Relaxed structures from a DFT study of the etch step CHF3(g) → CHF2 (on 1 Ge) + F (on 1 Ge) (CHF3 breaking its C-F bond) on bare Ge(100), with buckled dimers (p(2×2))

They can include metastable forms and reference structures, such as a clean host or a free molecule. Learned potentials proposed many of the starting structures, and made any amorphous part.

A slab (CF3Ge56H17), relaxed in r2SCAN+rVV10 with the first 32 atoms held:
77
Lattice="11.3135 0 0 0 11.3135 0 0 0 25" pbc="T T F"
H 3.683 0.842 6.007
H 9.322 0.855 6
H 4.815 1.974 6.007
H 10.459 1.992 6
H 0.855 3.665 6
H 6.498 3.683 6.007
H 1.992 4.802 6
H 7.63 4.815 6.007
H 3.665 6.511 6
H 9.34 6.498 6.007
H 4.802 7.649 6
H 10.472 7.63 6.007
H 0.842 9.34 6.007
H 6.511 9.322 6
H 1.974 10.472 6.007
H 7.649 10.459 6
Ge 2.828 0 6.938
Ge 8.485 0 6.938
Ge 0 2.828 6.938
Ge 5.657 2.828 6.938
Ge 2.828 5.657 6.938
Ge 8.485 5.657 6.938
Ge 0 8.485 6.938
Ge 5.657 8.485 6.938
Ge 1.414 1.414 8.352
Ge 7.071 1.414 8.352
Ge 4.243 4.243 8.352
Ge 9.899 4.243 8.352
Ge 1.414 7.071 8.352
Ge 7.071 7.071 8.352
Ge 4.243 9.899 8.352
Ge 9.899 9.899 8.352
Ge 11.307 0.009 9.759
Ge 8.532 2.782 9.759
Ge 2.783 2.874 9.759
Ge 0.007 5.65 9.761
Ge 5.649 5.663 9.76
Ge 2.875 8.437 9.758
Ge 8.438 8.532 9.759
Ge 5.664 11.306 9.761
Ge 4.221 1.442 11.081
Ge 7.096 4.219 11.078
Ge 9.876 7.098 11.079
Ge 1.44 9.877 11.074
Ge 9.923 1.391 11.262
Ge 1.393 4.265 11.263
Ge 4.264 7.044 11.263
Ge 7.047 9.921 11.263
Ge 5.659 2.831 12.471
Ge 8.486 5.656 12.464
Ge 0.007 8.488 12.462
Ge 2.834 11.31 12.463
Ge 0.001 2.828 12.72
Ge 2.826 5.655 12.725
Ge 5.657 8.479 12.718
Ge 8.488 11.312 12.718
Ge 1.565 1.434 14.054
Ge 7.11 1.566 14.057
Ge 4.212 4.089 14.066
Ge 9.743 4.213 14.054
Ge 7.222 7.098 14.057
Ge 1.44 7.227 14.053
Ge 9.865 9.743 14.055
Ge 4.084 9.853 14.056
Ge 4.977 0.672 14.829
Ge 6.351 4.961 14.85
Ge 10.611 6.359 14.846
Ge 0.692 10.608 14.838
Ge 3.294 2.355 15.652
Ge 8.048 3.269 15.677
Ge 8.916 8.049 15.675
Ge 2.382 8.916 15.677
H 0.973 3.94 16.772
F 2.244 5.459 17.084
F 0.106 5.631 17.437
C 1.157 4.774 17.453
F 1.318 4.352 18.702

A slab (CF3Ge56H17), relaxed in r2SCAN+rVV10 with the first 32 atoms held:
77
Lattice="11.3135 0 0 0 11.3135 0 0 0 25" pbc="T T F"
H 3.683 0.842 6.007
H 9.322 0.855 6
H 4.815 1.974 6.007
H 10.459 1.992 6
H 0.855 3.665 6
H 6.498 3.683 6.007
H 1.992 4.802 6
H 7.63 4.815 6.007
H 3.665 6.511 6
H 9.34 6.498 6.007
H 4.802 7.649 6
H 10.472 7.63 6.007
H 0.842 9.34 6.007
H 6.511 9.322 6
H 1.974 10.472 6.007
H 7.649 10.459 6
Ge 2.828 0 6.938
Ge 8.485 0 6.938
Ge 0 2.828 6.938
Ge 5.657 2.828 6.938
Ge 2.828 5.657 6.938
Ge 8.485 5.657 6.938
Ge 0 8.485 6.938
Ge 5.657 8.485 6.938
Ge 1.414 1.414 8.352
Ge 7.071 1.414 8.352
Ge 4.243 4.243 8.352
Ge 9.899 4.243 8.352
Ge 1.414 7.071 8.352
Ge 7.071 7.071 8.352
Ge 4.243 9.899 8.352
Ge 9.899 9.899 8.352
Ge 11.306 0.007 9.761
Ge 8.532 2.782 9.758
Ge 2.782 2.876 9.759
Ge 0.008 5.65 9.76
Ge 5.649 5.664 9.761
Ge 2.874 8.439 9.759
Ge 8.438 8.531 9.759
Ge 5.663 11.305 9.759
Ge 4.217 1.437 11.075
Ge 7.094 4.215 11.079
Ge 9.874 7.094 11.078
Ge 1.435 9.872 11.08
Ge 9.923 1.393 11.263
Ge 1.393 4.269 11.263
Ge 4.264 7.048 11.264
Ge 7.047 9.922 11.261
Ge 2.823 0.003 12.463
Ge 5.65 2.826 12.463
Ge 8.483 5.657 12.463
Ge 11.31 8.482 12.469
Ge 8.482 0.002 12.718
Ge 0 2.834 12.718
Ge 2.83 5.659 12.726
Ge 5.655 8.486 12.72
Ge 1.573 1.461 14.057
Ge 7.104 1.57 14.056
Ge 4.218 4.088 14.054
Ge 9.746 4.215 14.057
Ge 7.227 7.103 14.054
Ge 1.443 7.224 14.065
Ge 9.861 9.749 14.056
Ge 4.091 9.878 14.054
Ge 4.964 0.704 14.84
Ge 6.36 4.959 14.847
Ge 10.616 6.353 14.847
Ge 0.681 10.642 14.828
Ge 3.275 2.397 15.677
Ge 8.052 3.265 15.677
Ge 8.923 8.047 15.675
Ge 2.362 8.956 15.652
H 4.695 7.421 16.837
F 3.47 5.855 17.094
F 5.61 5.737 17.454
C 4.534 6.561 17.491
F 4.353 6.939 18.752

A slab (CF3Ge56H19), relaxed in r2SCAN+rVV10 with the first 32 atoms held:
79
Lattice="11.3135 0 0 0 11.3135 0 0 0 25" pbc="T T F"
H 3.683 0.842 6.007
H 9.322 0.855 6
H 4.815 1.974 6.007
H 10.459 1.992 6
H 0.855 3.665 6
H 6.498 3.683 6.007
H 1.992 4.802 6
H 7.63 4.815 6.007
H 3.665 6.511 6
H 9.34 6.498 6.007
H 4.802 7.648 6
H 10.472 7.63 6.007
H 0.842 9.34 6.007
H 6.511 9.322 6
H 1.974 10.472 6.007
H 7.648 10.459 6
Ge 2.828 0 6.938
Ge 8.485 0 6.938
Ge 0 2.828 6.938
Ge 5.657 2.828 6.938
Ge 2.828 5.657 6.938
Ge 8.485 5.657 6.938
Ge 0 8.485 6.938
Ge 5.657 8.485 6.938
Ge 1.414 1.414 8.352
Ge 7.071 1.414 8.352
Ge 4.243 4.243 8.352
Ge 9.899 4.243 8.352
Ge 1.414 7.071 8.352
Ge 7.071 7.071 8.352
Ge 4.243 9.899 8.352
Ge 9.899 9.899 8.352
Ge 11.3 0.014 9.765
Ge 8.52 2.793 9.764
Ge 2.796 2.862 9.756
Ge 0.012 5.642 9.753
Ge 5.646 5.667 9.764
Ge 2.862 8.451 9.76
Ge 8.452 8.518 9.757
Ge 5.672 11.302 9.753
Ge 4.236 1.426 11.078
Ge 7.087 4.226 11.096
Ge 9.888 7.077 11.078
Ge 1.43 9.884 11.091
Ge 1.393 4.251 11.245
Ge 7.063 9.921 11.246
Ge 9.908 1.405 11.27
Ge 4.253 7.061 11.259
Ge 2.803 0.046 12.453
Ge 5.618 2.852 12.464
Ge 8.462 5.695 12.463
Ge 11.268 8.512 12.452
Ge 0.023 2.816 12.724
Ge 2.832 5.63 12.7
Ge 5.683 8.482 12.7
Ge 8.496 11.291 12.725
Ge 7.024 1.503 14.02
Ge 9.812 4.29 14.02
Ge 1.364 7.152 13.99
Ge 4.163 9.952 13.991
Ge 1.556 1.402 14.07
Ge 4.214 4.087 14.059
Ge 7.227 7.099 14.058
Ge 9.912 9.758 14.069
Ge 4.873 0.777 14.911
Ge 10.537 6.443 14.904
Ge 6.119 5.195 15.151
Ge 2.236 9.079 15.217
Ge 0.47 10.843 15.227
Ge 7.896 3.418 15.28
Ge 3.179 2.457 15.692
Ge 8.857 8.133 15.691
H 8.284 3.028 16.714
H 0.164 11.148 16.703
F 5.678 5.639 16.802
C 2.758 8.552 17.09
H 3.535 7.782 17.152
F 1.65 8.096 17.749
F 3.201 9.662 17.756

A slab (CF3Ge56H17), relaxed in r2SCAN+rVV10 with the first 32 atoms held:
77
Lattice="11.3135 0 0 0 11.3135 0 0 0 25" pbc="T T F"
H 3.683 0.842 6.007
H 9.322 0.855 6
H 4.815 1.974 6.007
H 10.459 1.992 6
H 0.855 3.665 6
H 6.498 3.683 6.007
H 1.992 4.802 6
H 7.63 4.815 6.007
H 3.665 6.511 6
H 9.34 6.498 6.007
H 4.802 7.648 6
H 10.472 7.63 6.007
H 0.842 9.34 6.007
H 6.511 9.322 6
H 1.974 10.472 6.007
H 7.648 10.459 6
Ge 2.828 0 6.938
Ge 8.485 0 6.938
Ge 0 2.828 6.938
Ge 5.657 2.828 6.938
Ge 2.828 5.657 6.938
Ge 8.485 5.657 6.938
Ge 0 8.485 6.938
Ge 5.657 8.485 6.938
Ge 1.414 1.414 8.352
Ge 7.071 1.414 8.352
Ge 4.243 4.243 8.352
Ge 9.899 4.243 8.352
Ge 1.414 7.071 8.352
Ge 7.071 7.071 8.352
Ge 4.243 9.899 8.352
Ge 9.899 9.899 8.352
Ge 11.293 0.02 9.757
Ge 8.522 2.791 9.762
Ge 2.786 2.866 9.757
Ge 0.012 5.653 9.758
Ge 5.655 5.658 9.768
Ge 2.874 8.439 9.755
Ge 8.448 8.527 9.758
Ge 5.66 11.301 9.758
Ge 4.233 1.444 11.086
Ge 7.096 4.216 11.108
Ge 9.87 7.079 11.087
Ge 1.43 9.884 11.058
Ge 1.393 4.26 11.248
Ge 7.053 9.921 11.248
Ge 9.91 1.403 11.266
Ge 4.263 7.051 11.26
Ge 0.003 8.502 12.446
Ge 2.812 11.31 12.446
Ge 5.623 2.844 12.492
Ge 8.467 5.689 12.492
Ge 8.45 0.026 12.717
Ge 11.288 2.864 12.717
Ge 2.861 5.61 12.703
Ge 5.703 8.453 12.704
Ge 1.577 1.5 14.028
Ge 1.364 7.097 13.982
Ge 9.815 9.736 14.026
Ge 4.217 9.951 13.982
Ge 7.114 1.615 14.086
Ge 4.269 4.116 14.079
Ge 9.699 4.2 14.085
Ge 7.198 7.045 14.08
Ge 0.534 10.78 14.829
Ge 4.966 0.787 14.869
Ge 10.526 6.348 14.867
Ge 6.235 5.078 15.218
Ge 2.292 9.022 15.166
Ge 3.239 2.441 15.673
Ge 8.033 3.281 15.746
Ge 8.873 8.074 15.673
F 5.634 5.676 16.778
C 2.627 8.691 17.125
H 3.388 7.93 17.327
F 1.459 8.302 17.719
F 3.018 9.859 17.716
